Relaxed structures from a DFT study of CCHCHCHCO adsorbed on Rh(111)

They can include metastable forms and reference structures, such as a clean host or a free molecule. Learned potentials proposed many of the starting structures, and made any amorphous part.

A slab (C5H3ORh64), relaxed in rev-vdW-DF2 with the first 32 atoms held:
73
Lattice="10.7803 0 0 -5.3901 9.336 0 0 0 22.5" pbc="T T F"
Rh 0 1.556 6
Rh 2.695 1.556 6
Rh 5.39 1.556 6
Rh 8.085 1.556 6
Rh -1.347 3.89 6
Rh 1.347 3.89 6
Rh 4.043 3.89 6
Rh 6.738 3.89 6
Rh -2.695 6.224 6
Rh 0 6.224 6
Rh 2.695 6.224 6
Rh 5.39 6.224 6
Rh -4.043 8.558 6
Rh -1.348 8.558 6
Rh 1.348 8.558 6
Rh 4.043 8.558 6
Rh 1.347 0.778 8.2
Rh 4.043 0.778 8.2
Rh 6.738 0.778 8.2
Rh 9.433 0.778 8.2
Rh 0 3.112 8.2
Rh 2.695 3.112 8.2
Rh 5.39 3.112 8.2
Rh 8.085 3.112 8.2
Rh -1.347 5.446 8.2
Rh 1.347 5.446 8.2
Rh 4.043 5.446 8.2
Rh 6.738 5.446 8.2
Rh -2.695 7.78 8.2
Rh 0 7.78 8.2
Rh 2.695 7.78 8.2
Rh 5.39 7.78 8.2
Rh 4.026 2.339 10.345
Rh 1.344 7.002 10.338
Rh 10.777 0.001 10.366
Rh 1.342 2.335 10.361
Rh 6.725 2.329 10.373
Rh 9.397 2.324 10.41
Rh -2.7 4.677 10.364
Rh -0.007 4.681 10.377
Rh 2.682 4.685 10.37
Rh 5.381 4.671 10.362
Rh -4.047 7.008 10.369
Rh -1.348 7.028 10.389
Rh 4.027 7.008 10.366
Rh -2.671 9.324 10.398
Rh -0.001 9.334 10.357
Rh 2.699 9.334 10.359
Rh 0.003 1.562 12.534
Rh 2.669 1.571 12.525
Rh 5.363 1.587 12.544
Rh -1.36 3.893 12.526
Rh 1.339 3.861 12.523
Rh 4.028 3.901 12.53
Rh 6.718 3.923 12.527
Rh -2.745 6.222 12.53
Rh 5.363 6.229 12.538
Rh -4.048 8.56 12.544
Rh 4.092 8.573 12.526
Rh -0.068 6.201 12.563
Rh 1.379 8.61 12.565
Rh 8.107 1.587 12.65
Rh 2.706 6.212 12.661
Rh -1.389 8.585 12.816
C 1.332 7.04 13.786
C 6.234 0.445 14.127
O 7.127 1.207 14.632
C 0.214 6.841 14.643
C -0.436 9.322 14.7
C -0.746 7.932 14.848
H 4.375 0.709 15.284
H 0.143 5.973 15.306
H -1.611 7.692 15.473

A slab (C5H3ORh64), relaxed in rev-vdW-DF2 with the first 32 atoms held:
73
Lattice="10.7803 0 0 -5.3901 9.336 0 0 0 22.5" pbc="T T F"
Rh 0 1.556 6
Rh 2.695 1.556 6
Rh 5.39 1.556 6
Rh 8.085 1.556 6
Rh -1.347 3.89 6
Rh 1.347 3.89 6
Rh 4.043 3.89 6
Rh 6.738 3.89 6
Rh -2.695 6.224 6
Rh 0 6.224 6
Rh 2.695 6.224 6
Rh 5.39 6.224 6
Rh -4.043 8.558 6
Rh -1.348 8.558 6
Rh 1.348 8.558 6
Rh 4.043 8.558 6
Rh 1.347 0.778 8.2
Rh 4.043 0.778 8.2
Rh 6.738 0.778 8.2
Rh 9.433 0.778 8.2
Rh 0 3.112 8.2
Rh 2.695 3.112 8.2
Rh 5.39 3.112 8.2
Rh 8.085 3.112 8.2
Rh -1.347 5.446 8.2
Rh 1.347 5.446 8.2
Rh 4.043 5.446 8.2
Rh 6.738 5.446 8.2
Rh -2.695 7.78 8.2
Rh 0 7.78 8.2
Rh 2.695 7.78 8.2
Rh 5.39 7.78 8.2
Rh 4.044 6.998 10.346
Rh 10.773 0.004 10.361
Rh -1.353 2.345 10.374
Rh 4.028 2.338 10.358
Rh 6.735 2.338 10.355
Rh 1.337 2.351 10.396
Rh -2.686 4.672 10.378
Rh -0.002 4.674 10.383
Rh 2.677 4.67 10.376
Rh 5.381 4.667 10.359
Rh -4.03 6.989 10.386
Rh -1.341 6.993 10.378
Rh 1.338 6.995 10.373
Rh -2.701 9.33 10.361
Rh -0.008 9.327 10.36
Rh 2.684 9.33 10.361
Rh -0.02 1.513 12.521
Rh 2.706 1.527 12.528
Rh 8.064 1.54 12.522
Rh 5.379 1.553 12.523
Rh 4.071 3.864 12.525
Rh 6.701 3.872 12.515
Rh 5.346 6.221 12.519
Rh 4.021 8.547 12.522
Rh -4.07 8.565 12.522
Rh -1.358 8.576 12.529
Rh 1.314 8.599 12.535
Rh -1.385 3.837 12.616
Rh -2.763 6.259 12.577
Rh 2.712 6.284 12.596
Rh 1.372 3.788 12.725
Rh -0.053 6.223 12.779
C 1.466 5.574 13.867
C -1.253 5.411 14.245
O -2.297 6.044 14.623
C -0.936 4.075 14.712
C 1.564 4.477 14.766
C 0.431 3.62 14.878
H -1.697 3.577 15.324
H 2.496 4.245 15.287
H 0.566 2.665 15.393

A slab (C5H3ORh64), relaxed in rev-vdW-DF2 with the first 32 atoms held:
73
Lattice="10.7803 0 0 -5.3901 9.336 0 0 0 22.5" pbc="T T F"
Rh 0 1.556 6
Rh 2.695 1.556 6
Rh 5.39 1.556 6
Rh 8.085 1.556 6
Rh -1.347 3.89 6
Rh 1.347 3.89 6
Rh 4.043 3.89 6
Rh 6.738 3.89 6
Rh -2.695 6.224 6
Rh 0 6.224 6
Rh 2.695 6.224 6
Rh 5.39 6.224 6
Rh -4.043 8.558 6
Rh -1.348 8.558 6
Rh 1.348 8.558 6
Rh 4.043 8.558 6
Rh 1.347 0.778 8.2
Rh 4.043 0.778 8.2
Rh 6.738 0.778 8.2
Rh 9.433 0.778 8.2
Rh 0 3.112 8.2
Rh 2.695 3.112 8.2
Rh 5.39 3.112 8.2
Rh 8.085 3.112 8.2
Rh -1.347 5.446 8.2
Rh 1.347 5.446 8.2
Rh 4.043 5.446 8.2
Rh 6.738 5.446 8.2
Rh -2.695 7.78 8.2
Rh 0 7.78 8.2
Rh 2.695 7.78 8.2
Rh 5.39 7.78 8.2
Rh 0 0.003 10.354
Rh 8.07 0 10.358
Rh 1.337 2.342 10.36
Rh 4.035 2.337 10.356
Rh 6.736 2.34 10.358
Rh -1.352 2.355 10.386
Rh -2.684 4.671 10.386
Rh -0.01 4.675 10.366
Rh 2.686 4.679 10.352
Rh 5.392 4.67 10.365
Rh -4.031 6.996 10.369
Rh -1.351 6.991 10.373
Rh 1.323 6.99 10.392
Rh 4.031 6.998 10.363
Rh -2.69 9.328 10.382
Rh -0.015 9.329 10.374
Rh -0.006 1.517 12.516
Rh 8.064 1.529 12.523
Rh 2.686 1.57 12.527
Rh 5.391 1.572 12.518
Rh 4.039 3.895 12.533
Rh 6.687 3.878 12.531
Rh 2.713 6.244 12.535
Rh 5.366 6.232 12.524
Rh -4.08 8.571 12.518
Rh 1.359 8.564 12.529
Rh 4.033 8.558 12.522
Rh 1.426 3.851 12.588
Rh -2.766 6.236 12.622
Rh -1.344 8.621 12.569
Rh -1.422 3.825 12.696
Rh -0.01 6.26 12.769
C 0.175 4.601 13.832
C -1.34 6.862 14.23
O -1.319 8.087 14.603
C -0.717 3.963 14.743
C -2.323 5.918 14.721
C -2.022 4.512 14.883
H -0.445 3.033 15.25
H -3.132 6.325 15.339
H 8.008 3.906 15.4

A slab (C5H3ORh64), relaxed in rev-vdW-DF2 with the first 32 atoms held:
73
Lattice="10.7803 0 0 -5.3901 9.336 0 0 0 22.5" pbc="T T F"
Rh 0 1.556 6
Rh 2.695 1.556 6
Rh 5.39 1.556 6
Rh 8.085 1.556 6
Rh -1.347 3.89 6
Rh 1.347 3.89 6
Rh 4.043 3.89 6
Rh 6.738 3.89 6
Rh -2.695 6.224 6
Rh 0 6.224 6
Rh 2.695 6.224 6
Rh 5.39 6.224 6
Rh -4.043 8.558 6
Rh -1.348 8.558 6
Rh 1.348 8.558 6
Rh 4.043 8.558 6
Rh 1.347 0.778 8.2
Rh 4.043 0.778 8.2
Rh 6.738 0.778 8.2
Rh 9.433 0.778 8.2
Rh 0 3.112 8.2
Rh 2.695 3.112 8.2
Rh 5.39 3.112 8.2
Rh 8.085 3.112 8.2
Rh -1.347 5.446 8.2
Rh 1.347 5.446 8.2
Rh 4.043 5.446 8.2
Rh 6.738 5.446 8.2
Rh -2.695 7.78 8.2
Rh 0 7.78 8.2
Rh 2.695 7.78 8.2
Rh 5.39 7.78 8.2
Rh 6.731 2.343 10.347
Rh -0.005 0.008 10.362
Rh 2.691 0.01 10.365
Rh 5.383 0.017 10.377
Rh 8.075 0.018 10.369
Rh 1.349 2.335 10.371
Rh 4.032 2.339 10.383
Rh 9.424 2.337 10.369
Rh -2.692 4.665 10.354
Rh 0.005 4.663 10.365
Rh 2.708 4.657 10.385
Rh 5.371 4.651 10.386
Rh -1.355 7.016 10.364
Rh 1.347 7.007 10.362
Rh 4.036 7.003 10.369
Rh 6.731 7.004 10.365
Rh -0.033 1.559 12.538
Rh -1.325 3.919 12.524
Rh 1.308 3.919 12.523
Rh -2.699 6.237 12.534
Rh -0.01 6.236 12.527
Rh 2.689 6.244 12.533
Rh 5.383 6.25 12.531
Rh -1.362 8.549 12.528
Rh 1.338 8.529 12.522
Rh -4.059 8.563 12.528
Rh 4.029 8.57 12.534
Rh 5.345 1.534 12.572
Rh 6.751 3.979 12.563
Rh 2.658 1.537 12.659
Rh 8.111 1.541 12.657
Rh 4.002 3.907 12.764
C 6.76 2.422 13.767
C 2.635 1.993 14.59
C 5.624 2.234 14.605
C 3.312 3.317 14.75
C 4.73 3.418 14.746
H 5.174 4.318 15.186
H 5.55 1.41 15.326
H 2.719 4.081 15.265
O 2.115 1.345 15.467
